Relaxed structures from a DFT study of a regular As-As bond near the interface of Al2O3 on As-terminated GaAs(001)

They can include metastable forms and reference structures, such as a clean host or a free molecule. Learned potentials proposed many of the starting structures, and made any amorphous part.

A reaction's end (Al56As56Ga48H6O78), relaxed in r2SCAN:
244
Lattice="11.3358 0 0 0 11.3358 0 -0.0883 -0.3394 31.3893" pbc="T T T"
As 9.616 3.488 0.055
As 3.621 3.536 0.278
As 1.11 6.551 0.268
As 7.535 7.335 0.311
As 0.863 0.423 0.378
H 0.045 5.497 0.521
As 10.32 10.043 0.563
As 4.843 10.177 0.739
As 6.554 0.61 0.917
Ga 8.574 5.31 1.406
Ga 11.156 2.549 1.631
Ga 2.698 5.299 1.689
Ga 5.371 2.699 1.762
Ga 0.033 8.096 1.817
Ga 5.888 8.209 1.878
Ga 2.744 11.049 1.892
Ga 8.567 10.968 2.078
As 7.061 4.006 3.005
As 4.226 6.772 3.043
As 9.833 6.712 3.127
As 1.307 3.887 3.152
As 4.111 1.195 3.292
As 9.922 1.195 3.291
As 1.429 9.519 3.259
As 7.135 9.57 3.449
Ga 5.637 5.367 4.497
Ga 8.401 2.609 4.577
Ga 11.266 5.331 4.563
Ga 2.864 8.107 4.617
Ga 11.322 11.014 4.636
Ga 2.697 2.585 4.684
Ga 8.538 8.082 4.72
Ga 5.598 11.069 4.664
As 7.038 1.159 6.023
As 4.207 3.999 5.995
As 9.844 3.965 6.025
As 1.386 6.725 5.999
As 7.011 6.726 6.043
As 4.209 9.595 6.036
As 1.345 1.112 6.079
As 9.919 9.594 6.055
Ga 5.602 2.568 7.418
Ga 0.009 8.176 7.43
Ga 2.791 11.027 7.446
Ga 8.461 11.037 7.434
Ga 11.244 2.537 7.469
Ga 8.443 5.347 7.462
Ga 2.798 5.37 7.465
Ga 5.634 8.194 7.46
As 4.204 1.133 8.828
As 9.882 6.789 8.824
As 1.389 9.604 8.847
As 9.842 1.114 8.891
As 7.019 3.944 8.859
As 1.359 3.955 8.873
As 4.202 6.8 8.889
As 7.047 9.626 8.867
Ga 2.79 2.526 10.271
Ga 8.394 2.529 10.3
Ga 5.64 5.375 10.281
Ga 11.276 5.404 10.278
Ga 2.797 8.242 10.303
Ga 8.485 8.189 10.264
Ga 11.296 11.003 10.255
Ga 5.61 11.068 10.262
As 1.383 1.074 11.657
As 6.983 1.12 11.735
As 4.233 3.946 11.675
As 9.8 4.007 11.654
As 1.357 6.841 11.699
As 7.059 6.795 11.695
As 9.895 9.589 11.686
As 4.205 9.68 11.706
Ga 11.221 2.515 12.928
Ga 2.839 5.425 13.023
Ga 5.668 8.272 13.069
Ga 8.43 10.977 13.058
Ga 5.57 2.544 13.2
Ga 8.42 5.381 13.188
Ga -0.029 8.239 13.193
Ga 2.799 11.073 13.185
As 1.36 3.923 14.225
As 9.836 1.121 14.343
As 4.257 6.852 14.445
As 7.066 9.607 14.548
As 6.995 3.958 14.647
As 9.864 6.805 14.615
As 1.381 9.682 14.642
As 4.13 1.189 14.68
Ga -0.017 5.188 15.724
Ga 11.266 -0.08 15.911
Ga 8.469 2.402 15.908
Ga 2.567 2.715 15.948
Ga 5.466 5.382 16.01
Ga 2.933 8.283 15.959
Ga 5.68 11.08 15.978
Ga 8.508 8.264 16.107
As 1.905 6.187 16.965
As 10.255 3.538 17.193
As 9.545 10.171 17.163
As 4.641 9.332 17.288
As 0.8 1.689 17.43
As 3.642 4.448 17.401
As 7.096 1.098 17.514
As 7.157 6.593 17.503
H 6.063 2.253 17.631
H 4.276 1.311 18.002
H 3.57 1.465 18.204
H 1.331 6.363 18.36
Al 8.812 5.104 18.589
Al 10.021 9.829 19.422
Al 4.282 10.179 19.476
O 9.798 6.033 19.701
Al 6.397 7.39 19.711
O 10.898 8.307 19.94
O 2.541 10.341 20.038
O 5.34 0.235 20.106
O 8.284 4.201 20.098
O 8.386 10.079 20.14
O 2.258 7.463 20.244
O 2.705 1.932 20.306
O 5.119 8.723 20.265
Al 7.251 0.065 20.361
O 5.484 3.196 20.408
O 5.139 6.206 20.429
Al 1.198 9.05 20.364
O 0.048 10.632 20.439
Al 1.451 0.544 20.514
O 8.259 1.529 20.614
Al 4.442 1.734 20.56
O 0.373 4.581 20.635
O 0.249 1.934 20.721
Al 7.256 3.007 20.798
O 2.85 4.643 20.822
Al 1.559 5.877 20.787
Al 3.963 7.493 20.755
O 7.774 7.675 20.781
Al 9.61 7.37 20.905
Al 1.546 3.233 20.981
Al 9.917 4.698 20.968
Al 4.605 4.652 21.12
Al 9.969 1.61 21.356
Al 7.873 9.164 21.868
O 9.695 3.231 22.117
O 1.092 9.031 22.149
O 9.733 6.011 22.181
O 9.616 8.843 22.151
O 7.205 10.852 22.159
O 1.786 0.559 22.338
O 4.409 1.655 22.34
Al 10.935 10.063 22.404
O 10.132 0.337 22.54
O 1.31 6.336 22.508
O 3.761 7.624 22.489
O 7.009 2.89 22.583
O 4.85 4.486 22.845
O 1.499 3.412 22.918
Al 2.069 7.876 23.028
O 4.113 10.179 22.958
Al 3.434 0.354 23.059
O 6.688 8.455 23.163
Al 4.946 8.755 23.246
Al 5.441 2.597 23.433
Al 8.549 3.03 23.446
Al 1.363 1.767 23.604
Al 1.31 5.034 23.714
Al 7.508 0.178 23.781
Al 9.533 5.903 23.91
O 8.629 1.51 24.247
O 11.198 10.265 24.208
O 6.001 0.903 24.368
O 8.483 4.483 24.384
Al 10.047 0.363 24.548
O 2.77 1.119 24.523
O 8.757 7.362 24.468
O -0.03 1.753 24.623
Al 4.602 5.033 24.586
O 2.762 5.585 24.589
O 8.654 10.375 24.589
O 11.098 5.342 24.657
O 2.056 8.447 24.686
Al 6.74 7.638 24.828
O 4.961 3.297 24.95
O 4.939 8.223 24.938
O 6.281 5.906 25.024
Al 9.123 8.851 25.36
Al 0.781 9.477 25.426
Al 3.5 8.974 25.803
Al 7.494 4.872 25.851
Al 5.607 0.346 26.009
O 4.248 10.571 25.969
Al 2.854 0.523 26.21
O 7.57 8.488 26.275
O 10.727 8.71 26.317
Al -0.027 1.958 26.405
Al 2.736 6.013 26.382
O 1.903 10.331 26.407
O 10.297 0.484 26.518
O 4.15 5.016 26.486
Al 10.821 5.103 26.495
O 8.986 5.605 26.614
Al 4.73 3.365 26.729
O 4.459 1.498 26.848
O 1.702 1.854 26.829
O 6.99 0.044 26.936
O 10.61 3.446 26.964
O 6.552 3.812 26.971
O 1.141 5.593 26.965
O 3.175 7.662 26.971
Al 7.702 8.383 28.002
Al 11.108 8.662 28.133
Al 10.322 0.292 28.291
O 3.758 3.139 28.429
Al 8.831 5.645 28.392
O 7.413 6.717 28.498
Al 1.721 2.348 28.574
O 9.395 8.583 28.639
Al 6.939 0.12 28.653
O 11.194 1.756 28.732
Al 6.814 3.556 28.745
O 10.55 5.504 28.658
O 1.044 7.604 28.687
O 0.19 10.321 28.68
Al 4.442 1.385 28.756
Al 2.962 7.694 28.766
O 8.485 4.007 28.878
Al 1.048 5.724 28.906
O 5.136 -0.252 28.994
O 6.236 1.916 28.999
O 8.793 -0.009 29.129
O 2.659 0.876 29.072
Al 10.535 3.521 29.076
O 2.911 5.882 29.076
O 1.057 3.882 29.151
O 7.091 9.518 29.231
O 4.838 7.776 29.3
O 5.665 4.845 29.408
O 2.941 9.416 29.381
Al 3.905 4.477 29.637
Al 1.748 10.731 29.566
Al 4.759 9.536 29.743
Al 6.102 6.557 29.753
Al 8.78 9.704 29.982
H 6.836 0.442 30.849

A reaction's end (Al56As56Ga48H6O78), relaxed in r2SCAN:
244
Lattice="11.3358 0 0 0 11.3358 0 -0.0883 -0.3394 31.3893" pbc="T T T"
As 9.628 3.476 0.052
As 3.634 3.531 0.274
As 1.122 6.538 0.269
As 7.543 7.32 0.309
As 0.873 0.411 0.379
H 0.057 5.483 0.517
As 10.328 10.031 0.558
As 4.857 10.164 0.738
As 6.568 0.598 0.917
Ga 8.584 5.295 1.402
Ga 11.168 2.534 1.629
Ga 2.709 5.285 1.693
Ga 5.385 2.689 1.756
Ga 0.043 8.081 1.813
Ga 5.902 8.193 1.879
Ga 2.759 11.034 1.887
Ga 8.58 10.954 2.081
As 7.077 3.989 3.003
As 4.241 6.756 3.047
As 9.845 6.695 3.123
As 1.321 3.868 3.156
As 4.128 1.181 3.285
As 9.941 1.177 3.295
As 1.446 9.5 3.251
As 7.148 9.554 3.452
Ga 5.655 5.347 4.497
Ga 8.418 2.592 4.577
Ga 11.277 5.314 4.562
Ga 2.875 8.09 4.617
Ga 0.009 10.989 4.634
Ga 2.718 2.563 4.684
Ga 8.554 8.061 4.718
Ga 5.611 11.056 4.664
As 7.057 1.14 6.024
As 9.859 3.946 6.03
As 4.231 3.973 5.995
As 1.4 6.705 5.999
As 7.032 6.702 6.044
As 4.219 9.581 6.036
As 1.377 1.076 6.078
As 9.943 9.567 6.054
Ga 5.629 2.549 7.427
Ga 11.272 2.503 7.448
Ga 0.025 8.148 7.44
Ga 5.649 8.177 7.444
Ga 8.486 11.014 7.424
Ga 2.815 5.343 7.455
Ga 8.458 5.327 7.476
Ga 2.812 10.999 7.476
As 4.243 1.111 8.848
As 9.903 6.762 8.844
As 7.071 9.599 8.849
As 9.877 1.087 8.874
As 1.382 3.912 8.851
As 7.039 3.921 8.883
As 4.222 6.78 8.868
As 1.4 9.566 8.874
Ga 2.816 2.512 10.274
Ga 8.455 2.503 10.293
Ga 11.295 5.331 10.266
Ga 5.645 5.375 10.28
Ga 2.813 8.18 10.31
Ga 8.491 8.174 10.266
Ga 5.671 11.044 10.268
Ga 11.299 10.975 10.271
As 1.401 1.058 11.646
As 7.082 1.088 11.737
As 4.232 3.966 11.68
As 9.836 3.964 11.69
As 1.382 6.729 11.691
As 7.084 6.767 11.704
As 4.244 9.638 11.671
As 9.868 9.581 11.711
Ga 11.261 2.469 12.975
Ga 5.686 2.593 13.088
Ga 2.807 5.343 13.137
Ga 11.262 8.109 13.089
Ga 5.692 8.251 13.058
Ga 2.84 11.04 13.12
Ga 8.438 5.352 13.214
Ga 8.488 10.993 13.192
As 1.342 3.812 14.396
As 1.388 9.521 14.425
As 9.973 1.098 14.497
As 4.252 1.231 14.475
As 4.3 6.844 14.471
As 9.887 6.759 14.633
As 7.028 9.575 14.611
As 7.039 3.911 14.666
Ga 5.674 -0.137 15.904
Ga 11.215 5.083 15.868
Ga 2.848 8.228 15.882
Ga 0.11 10.984 15.876
Ga 2.758 2.543 15.956
Ga 8.588 2.452 16.025
Ga 5.483 5.338 16.005
Ga 8.526 8.239 16.109
As 1.891 6.145 16.954
As 9.602 10.132 17.141
As 3.711 10.237 17.145
As 1.828 0.632 17.368
As 3.644 4.429 17.399
As 7.152 1.042 17.504
As 10.156 3.613 17.466
As 7.057 6.685 17.501
H 6.192 2.252 17.66
H 4.662 1.833 18.388
H 1.411 6.389 18.369
H 3.913 1.872 18.486
Al 8.709 5.196 18.579
Al 10.035 9.828 19.416
Al 4.248 10.236 19.504
O 9.736 6.096 19.695
Al 6.396 7.371 19.725
O 10.899 8.315 19.963
O 5.06 8.702 20.013
O 5.345 0.237 20.122
O 8.195 4.307 20.138
O 8.406 10.113 20.127
O 2.232 7.472 20.236
O 2.574 10.302 20.177
Al 7.265 0.096 20.339
O 2.697 1.97 20.319
Al 1.463 0.555 20.444
O 5.477 3.235 20.423
Al 1.191 9.058 20.397
O 0.058 10.637 20.424
Al 4.44 1.769 20.53
O 5.131 6.232 20.457
O 8.243 1.578 20.583
O 0.24 1.945 20.626
O 0.348 4.616 20.63
Al 3.94 7.523 20.709
Al 7.24 3.054 20.817
O 2.836 4.667 20.815
Al 1.542 5.894 20.793
O 7.745 7.723 20.799
Al 9.88 4.74 20.928
Al 9.595 7.404 20.921
Al 1.518 3.252 20.961
Al 4.587 4.675 21.137
Al 9.97 1.642 21.304
Al 7.874 9.205 21.88
O 9.685 3.255 22.079
O 7.215 10.888 22.146
O 9.733 6.038 22.177
O 9.61 8.88 22.16
O 1.067 9.037 22.174
O 1.759 0.587 22.308
O 4.407 1.673 22.322
O 3.765 7.694 22.444
Al 10.935 10.105 22.397
O 10.135 0.382 22.512
O 1.321 6.353 22.513
O 7.003 2.9 22.597
O 1.475 3.426 22.9
O 4.839 4.51 22.855
Al 3.41 0.376 23.018
Al 2.072 7.895 23.026
O 4.139 10.221 22.961
O 6.679 8.495 23.172
Al 4.938 8.787 23.272
Al 5.435 2.593 23.436
Al 8.559 3.048 23.429
Al 1.348 1.781 23.587
Al 1.308 5.044 23.709
Al 7.512 0.207 23.772
Al 9.534 5.921 23.902
O 8.634 1.534 24.245
O 11.205 10.312 24.2
O 6.006 0.921 24.369
O 8.491 4.497 24.377
Al 10.047 0.393 24.545
O 2.758 1.124 24.501
O 8.751 7.377 24.464
O -0.033 1.783 24.622
Al 4.6 5.042 24.59
O 2.759 5.593 24.591
O 8.657 10.397 24.578
O 11.098 5.357 24.653
O 2.06 8.465 24.682
Al 6.738 7.647 24.828
O 4.948 3.303 24.949
O 4.926 8.221 24.945
O 6.284 5.916 25.025
Al 9.118 8.87 25.351
Al 0.78 9.502 25.41
Al 7.5 4.879 25.845
Al 3.489 8.988 25.813
Al 5.612 0.354 26.005
O 4.253 10.58 25.962
Al 2.859 0.535 26.19
O 7.567 8.504 26.271
O 10.729 8.73 26.301
Al -0.02 1.973 26.403
Al 2.734 6.021 26.382
O 1.911 10.338 26.401
O 10.302 0.5 26.513
O 4.15 5.026 26.488
Al 10.822 5.111 26.486
O 8.991 5.613 26.614
Al 4.73 3.372 26.726
O 4.461 1.504 26.843
O 1.709 1.862 26.823
O 6.993 0.05 26.934
O 10.615 3.458 26.967
O 6.555 3.818 26.965
O 1.137 5.602 26.966
O 3.17 7.67 26.974
Al 7.706 8.389 27.997
Al 11.113 8.671 28.119
Al 10.328 0.302 28.284
O 3.758 3.143 28.426
Al 8.835 5.648 28.394
O 7.417 6.723 28.495
Al 1.73 2.353 28.569
O 9.402 8.59 28.627
Al 6.943 0.126 28.651
O 11.203 1.762 28.728
Al 6.816 3.561 28.739
O 10.551 5.507 28.672
O 1.043 7.611 28.687
O 0.195 10.329 28.671
Al 4.445 1.387 28.751
Al 2.963 7.699 28.767
O 8.486 4.011 28.879
Al 1.048 5.73 28.906
O 5.141 -0.249 28.994
O 6.238 1.92 28.995
O 8.801 -0.001 29.123
O 2.663 0.881 29.071
Al 10.543 3.528 29.073
O 1.066 3.887 29.148
O 2.913 5.887 29.075
O 7.101 9.523 29.23
O 4.842 7.779 29.297
O 5.666 4.849 29.4
O 2.945 9.42 29.38
Al 3.907 4.481 29.634
Al 1.752 10.736 29.56
Al 6.106 6.559 29.748
Al 4.763 9.538 29.741
Al 8.792 9.712 29.971
H 6.856 0.423 30.849

A reaction's end (Al56As56Ga48H6O78), relaxed in r2SCAN:
244
Lattice="11.3358 0 0 0 11.3358 0 -0.0883 -0.3394 31.3893" pbc="T T T"
As 9.628 3.472 0.054
As 3.639 3.528 0.271
As 1.125 6.533 0.271
As 7.543 7.312 0.308
As 0.874 0.405 0.381
H 0.06 5.477 0.517
As 10.328 10.025 0.554
As 4.859 10.156 0.738
As 6.57 0.591 0.919
Ga 8.583 5.287 1.403
Ga 11.168 2.525 1.629
Ga 2.711 5.276 1.695
Ga 5.387 2.682 1.756
Ga 0.043 8.073 1.814
Ga 5.903 8.184 1.879
Ga 2.761 11.024 1.888
Ga 8.582 10.945 2.082
As 7.08 3.977 3.007
As 4.245 6.744 3.05
As 9.848 6.684 3.125
As 1.324 3.855 3.158
As 4.132 1.17 3.286
As 9.945 1.166 3.297
As 1.449 9.489 3.253
As 7.152 9.542 3.453
Ga 5.659 5.334 4.501
Ga 8.421 2.579 4.58
Ga 11.28 5.301 4.564
Ga 2.878 8.077 4.62
Ga 0.012 10.977 4.637
Ga 2.722 2.55 4.686
Ga 8.557 8.049 4.72
Ga 5.615 11.043 4.666
As 7.062 1.125 6.029
As 9.865 3.931 6.033
As 4.237 3.957 6
As 1.406 6.688 6.003
As 7.038 6.688 6.048
As 4.225 9.566 6.039
As 1.384 1.061 6.082
As 9.948 9.553 6.058
Ga 5.633 2.531 7.434
Ga 0.031 8.131 7.442
Ga 5.655 8.161 7.449
Ga 8.491 10.998 7.429
Ga 11.278 2.487 7.451
Ga 2.822 5.325 7.46
Ga 8.464 5.311 7.48
Ga 2.818 10.981 7.479
As 9.912 6.744 8.85
As 4.248 1.091 8.856
As 9.887 1.068 8.879
As 1.39 3.893 8.858
As 7.049 3.902 8.887
As 4.231 6.76 8.872
As 1.408 9.546 8.879
As 7.079 9.581 8.856
Ga 2.818 2.487 10.283
Ga 8.469 2.486 10.298
Ga 11.305 5.314 10.273
Ga 5.656 5.354 10.285
Ga 2.821 8.156 10.314
Ga 8.502 8.157 10.273
Ga -0.028 10.954 10.277
Ga 5.678 11.024 10.275
As 1.401 1.034 11.663
As 7.097 1.067 11.739
As 4.24 3.941 11.681
As 9.851 3.945 11.699
As 1.392 6.708 11.702
As 7.102 6.742 11.709
As 4.25 9.612 11.677
As 9.882 9.56 11.721
Ga 11.263 2.448 12.998
Ga 5.7 2.571 13.085
Ga 2.812 5.309 13.141
Ga 11.273 8.087 13.105
Ga 5.704 8.224 13.054
Ga 2.843 11.008 13.128
Ga 8.462 5.335 13.226
Ga 8.504 10.978 13.199
As 1.365 3.773 14.417
As 9.961 1.094 14.53
As 4.275 1.193 14.461
As 4.32 6.803 14.463
As 1.391 9.497 14.456
As 7.048 9.544 14.602
As 7.051 3.893 14.664
As 9.914 6.734 14.659
Ga 11.243 5.043 15.896
Ga 2.879 8.179 15.874
Ga 0.12 10.99 15.898
Ga 5.689 11.153 15.887
Ga 2.814 2.501 15.961
Ga 5.506 5.311 16.008
Ga 8.546 2.44 16.069
Ga 8.542 8.23 16.117
As 1.951 6.07 16.977
As 3.74 10.213 17.135
As 9.58 10.152 17.143
As 1.878 0.629 17.375
As 3.715 4.343 17.415
As 7.047 1.046 17.534
As 10.137 3.6 17.492
As 7.053 6.693 17.5
H 5.949 2.134 17.687
H 0.836 8.903 18.223
H 1.56 9.135 18.247
H 1.485 6.318 18.397
Al 8.7 5.208 18.587
Al 9.998 9.846 19.423
Al 4.241 10.271 19.499
O 9.727 6.109 19.698
Al 6.385 7.395 19.719
O 10.842 8.335 19.989
O 5.058 8.735 20.013
O 5.311 0.296 20.096
O 8.182 4.33 20.146
O 8.374 10.13 20.126
O 2.224 7.485 20.236
O 2.584 10.33 20.189
Al 7.249 0.13 20.308
O 2.719 1.99 20.268
Al 1.171 9.077 20.339
Al 1.475 0.569 20.419
O 5.469 3.251 20.424
O 5.117 6.259 20.447
O 0.053 10.659 20.381
O 8.244 1.599 20.569
Al 4.433 1.798 20.578
O 0.252 1.963 20.61
O 0.348 4.631 20.625
Al 3.931 7.556 20.703
Al 7.235 3.069 20.815
O 2.835 4.683 20.811
Al 1.54 5.91 20.794
O 7.727 7.74 20.802
Al 1.526 3.268 20.942
Al 9.88 4.755 20.926
Al 9.568 7.415 20.932
Al 4.585 4.702 21.137
Al 9.978 1.659 21.286
Al 7.853 9.235 21.872
O 9.688 3.267 22.07
O 1.055 9.061 22.135
O 7.19 10.921 22.131
O 9.723 6.049 22.18
O 9.582 8.903 22.172
O 1.765 0.62 22.288
O 4.393 1.698 22.349
O 3.756 7.719 22.438
Al 10.924 10.112 22.382
O 10.138 0.396 22.492
O 1.316 6.372 22.512
O 7.001 2.91 22.595
O 1.475 3.445 22.89
O 4.843 4.536 22.854
Al 3.397 0.387 23.023
Al 2.057 7.927 23.001
O 4.141 10.242 22.964
O 6.671 8.52 23.174
Al 4.929 8.802 23.273
Al 5.441 2.606 23.45
Al 8.562 3.061 23.42
Al 1.341 1.801 23.574
Al 1.306 5.061 23.704
Al 7.505 0.224 23.761
Al 9.528 5.932 23.905
O 8.634 1.546 24.232
O 11.202 10.327 24.187
O 6.007 0.943 24.374
O 8.487 4.506 24.375
Al 10.044 0.405 24.533
O 2.738 1.131 24.501
O 8.742 7.387 24.465
O -0.041 1.799 24.61
Al 4.596 5.06 24.59
O 2.755 5.6 24.592
O 8.65 10.414 24.568
O 11.094 5.368 24.651
O 2.052 8.485 24.663
Al 6.732 7.661 24.825
O 4.916 8.229 24.943
O 4.939 3.322 24.951
O 6.281 5.929 25.026
Al 9.109 8.886 25.342
Al 0.773 9.517 25.4
Al 7.497 4.89 25.844
Al 3.477 9.001 25.807
Al 5.608 0.365 26.006
O 4.248 10.591 25.957
Al 2.852 0.544 26.189
O 7.561 8.52 26.268
O 10.723 8.745 26.292
Al -0.024 1.985 26.391
Al 2.727 6.03 26.381
O 1.907 10.344 26.397
O 10.301 0.512 26.505
O 4.148 5.043 26.492
Al 10.819 5.118 26.482
O 8.989 5.621 26.614
Al 4.724 3.386 26.728
O 4.455 1.515 26.841
O 1.702 1.871 26.821
O 6.988 0.059 26.935
O 10.611 3.466 26.965
O 6.552 3.828 26.963
O 1.131 5.611 26.966
O 3.156 7.682 26.967
Al 7.703 8.4 27.993
Al 11.111 8.681 28.111
Al 10.326 0.313 28.277
O 3.754 3.153 28.424
Al 8.832 5.657 28.394
O 7.415 6.733 28.491
Al 1.721 2.36 28.567
O 9.4 8.599 28.621
Al 6.939 0.135 28.652
O 11.198 1.771 28.731
Al 6.812 3.569 28.737
O 10.547 5.513 28.678
O 1.037 7.62 28.686
O 0.191 10.339 28.665
Al 4.441 1.397 28.75
Al 2.958 7.708 28.762
O 8.482 4.02 28.88
Al 1.043 5.739 28.907
O 5.137 -0.24 28.996
O 6.234 1.929 28.995
O 8.8 0.009 29.118
O 2.657 0.889 29.067
Al 10.539 3.536 29.076
O 1.062 3.895 29.149
O 2.909 5.897 29.074
O 7.1 9.532 29.229
O 4.84 7.787 29.291
O 5.662 4.857 29.397
O 2.942 9.428 29.377
Al 3.903 4.49 29.633
Al 1.748 10.743 29.557
Al 6.103 6.567 29.744
Al 4.76 9.545 29.738
Al 8.794 9.722 29.965
H 6.86 0.417 30.851

A reaction's end (Al56As56Ga48H6O78), relaxed in r2SCAN:
244
Lattice="11.3358 0 0 0 11.3358 0 -0.0883 -0.3394 31.3893" pbc="T T T"
As 9.627 3.467 0.052
As 3.638 3.524 0.268
As 1.123 6.532 0.272
As 7.54 7.302 0.314
As 0.875 0.4 0.382
H 0.056 5.476 0.509
As 10.326 10.021 0.552
As 4.855 10.151 0.74
As 6.565 0.586 0.922
Ga 8.577 5.277 1.408
Ga 11.164 2.517 1.629
Ga 2.705 5.268 1.695
Ga 5.38 2.675 1.762
Ga 0.038 8.066 1.819
Ga 5.898 8.174 1.88
Ga 2.757 11.016 1.893
Ga 8.578 10.937 2.08
As 7.074 3.968 3.013
As 4.239 6.734 3.051
As 9.842 6.676 3.13
As 1.319 3.848 3.157
As 4.126 1.161 3.293
As 9.938 1.158 3.298
As 1.442 9.482 3.26
As 7.148 9.533 3.452
Ga 5.65 5.325 4.506
Ga 8.414 2.566 4.586
Ga 11.275 5.29 4.568
Ga 2.873 8.064 4.623
Ga 0.002 10.971 4.642
Ga 2.711 2.542 4.691
Ga 8.55 8.041 4.725
Ga 5.612 11.03 4.669
As 7.057 1.111 6.036
As 4.227 3.947 6.007
As 9.858 3.92 6.037
As 1.402 6.675 6.009
As 4.226 9.547 6.042
As 1.369 1.057 6.089
As 7.029 6.679 6.054
As 9.939 9.544 6.064
Ga 5.622 2.515 7.436
Ga 0.025 8.121 7.444
Ga 8.484 10.986 7.444
Ga 11.264 2.48 7.47
Ga 2.813 5.311 7.474
Ga 8.456 5.299 7.481
Ga 5.649 8.143 7.468
Ga 2.813 10.967 7.466
As 4.233 1.07 8.849
As 9.904 6.733 8.847
As 9.873 1.057 8.901
As 1.378 3.885 8.88
As 7.04 3.887 8.884
As 4.223 6.739 8.895
As 1.412 9.537 8.87
As 7.072 9.568 8.875
Ga 2.804 2.453 10.286
Ga 8.437 2.475 10.316
Ga 5.648 5.315 10.301
Ga 11.291 5.319 10.288
Ga 8.507 8.139 10.283
Ga 2.812 8.153 10.322
Ga -0.012 10.944 10.274
Ga 5.655 11.01 10.282
As 1.403 1.008 11.694
As 4.23 3.88 11.689
As 9.838 3.932 11.699
As 1.376 6.728 11.717
As 7.095 6.718 11.706
As 9.918 9.543 11.711
As 4.233 9.605 11.7
As 7.043 1.062 11.755
Ga 11.252 2.439 12.999
Ga 2.798 5.281 13.088
Ga 5.695 8.197 13.05
Ga 8.517 10.97 13.122
Ga 5.624 2.507 13.175
Ga 8.449 5.316 13.228
Ga -0.033 8.124 13.173
Ga 2.84 10.985 13.188
As 1.348 3.797 14.392
As 4.308 6.723 14.409
As 9.901 1.093 14.489
As 7.132 9.511 14.517
As 4.22 1.12 14.629
As 1.41 9.53 14.59
As 7.022 3.88 14.672
As 9.909 6.719 14.656
Ga 11.21 5.03 15.891
Ga 2.877 8.016 15.861
Ga 0.018 11.066 15.934
Ga 5.835 11.059 15.868
Ga 2.697 2.56 16.024
Ga 5.489 5.298 16.018
Ga 8.521 2.444 16.057
Ga 8.539 8.196 16.109
H 3.241 10.616 16.92
As 1.912 6.018 17.01
As 4.319 9.584 17.16
As 9.545 10.11 17.154
As 3.714 4.342 17.448
H 2.372 0.155 17.547
As 7.078 1.015 17.544
As 1.242 1.164 17.515
As 10.07 3.628 17.487
As 7.016 6.717 17.516
H 5.938 2.065 17.677
H 1.472 6.359 18.418
Al 8.67 5.243 18.586
Al 10.045 9.844 19.416
Al 4.296 10.202 19.518
O 9.731 6.128 19.684
Al 6.414 7.388 19.767
O 10.929 8.336 19.959
O 2.571 10.35 20.03
O 5.306 0.28 20.072
O 8.419 10.135 20.131
O 8.172 4.356 20.151
O 2.267 7.509 20.243
O 5.114 8.725 20.173
Al 7.278 0.13 20.283
O 2.721 2.007 20.252
Al 1.444 0.619 20.377
O 5.473 3.235 20.417
Al 1.218 9.097 20.37
O 0.063 10.67 20.411
O 5.149 6.233 20.466
O 8.252 1.612 20.567
Al 4.435 1.782 20.565
O 0.353 4.655 20.616
O 0.245 2.002 20.663
Al 7.241 3.078 20.816
O 2.839 4.704 20.809
Al 1.544 5.936 20.783
Al 3.964 7.518 20.755
O 7.774 7.745 20.814
Al 1.532 3.294 20.943
Al 9.881 4.771 20.915
Al 9.616 7.432 20.922
Al 4.59 4.679 21.132
Al 9.969 1.681 21.304
Al 7.891 9.247 21.869
O 9.675 3.292 22.073
O 1.111 9.09 22.15
O 7.208 10.928 22.117
O 9.749 6.065 22.171
O 9.634 8.916 22.15
O 1.774 0.617 22.257
O 4.397 1.688 22.337
Al 10.962 10.143 22.376
O 10.141 0.411 22.501
O 1.317 6.388 22.506
O 3.774 7.678 22.485
O 6.999 2.916 22.594
O 1.489 3.456 22.884
O 4.837 4.515 22.852
O 4.125 10.226 22.903
Al 3.398 0.38 23.008
Al 2.077 7.925 23.023
O 6.693 8.535 23.173
Al 4.948 8.811 23.26
Al 5.435 2.609 23.441
Al 8.555 3.076 23.425
Al 1.343 1.801 23.547
Al 7.513 0.231 23.75
Al 1.309 5.07 23.696
Al 9.538 5.944 23.893
O 8.634 1.558 24.232
O 11.224 10.348 24.183
O 6.008 0.938 24.36
O 8.489 4.525 24.372
Al 10.051 0.418 24.523
O 2.734 1.124 24.483
O 8.755 7.399 24.457
O -0.033 1.814 24.595
Al 4.597 5.059 24.586
O 11.1 5.376 24.644
O 2.757 5.612 24.586
O 8.662 10.421 24.557
O 2.059 8.493 24.678
Al 6.74 7.674 24.822
O 4.946 3.32 24.949
O 4.935 8.256 24.939
O 6.281 5.941 25.02
Al 9.117 8.895 25.34
Al 0.782 9.534 25.404
Al 7.499 4.905 25.843
Al 3.49 9.005 25.808
O 4.246 10.603 25.933
Al 5.611 0.37 25.995
Al 2.854 0.554 26.178
O 7.573 8.525 26.266
O 10.729 8.76 26.289
Al -0.015 1.998 26.374
Al 2.73 6.036 26.377
O 1.911 10.358 26.408
O 10.311 0.525 26.495
O 4.148 5.044 26.484
Al 10.823 5.126 26.475
O 8.995 5.632 26.614
Al 4.729 3.39 26.726
O 4.458 1.518 26.835
O 1.709 1.883 26.811
O 6.988 0.06 26.926
O 10.617 3.474 26.956
O 6.556 3.838 26.96
O 1.133 5.621 26.963
O 3.171 7.685 26.967
Al 7.711 8.403 27.993
Al 11.117 8.688 28.108
Al 10.333 0.324 28.267
O 3.761 3.157 28.42
Al 8.838 5.661 28.395
O 7.42 6.737 28.492
Al 6.943 0.138 28.644
Al 1.723 2.365 28.561
O 9.407 8.602 28.618
Al 4.444 1.399 28.745
O 11.205 1.779 28.728
Al 6.816 3.573 28.734
O 10.551 5.516 28.683
O 1.043 7.626 28.682
O 0.193 10.346 28.662
Al 2.964 7.711 28.761
O 8.487 4.023 28.877
Al 1.047 5.744 28.905
O 5.14 -0.238 28.991
O 6.238 1.931 28.986
O 8.806 0.018 29.105
O 2.659 0.894 29.061
Al 10.544 3.542 29.078
O 1.069 3.901 29.145
O 2.913 5.901 29.073
O 7.111 9.539 29.226
O 4.845 7.793 29.292
O 5.665 4.86 29.394
O 2.945 9.433 29.374
Al 3.906 4.491 29.633
Al 1.751 10.748 29.553
Al 6.107 6.569 29.744
Al 4.759 9.55 29.74
Al 8.806 9.735 29.955
H 6.852 0.414 30.854
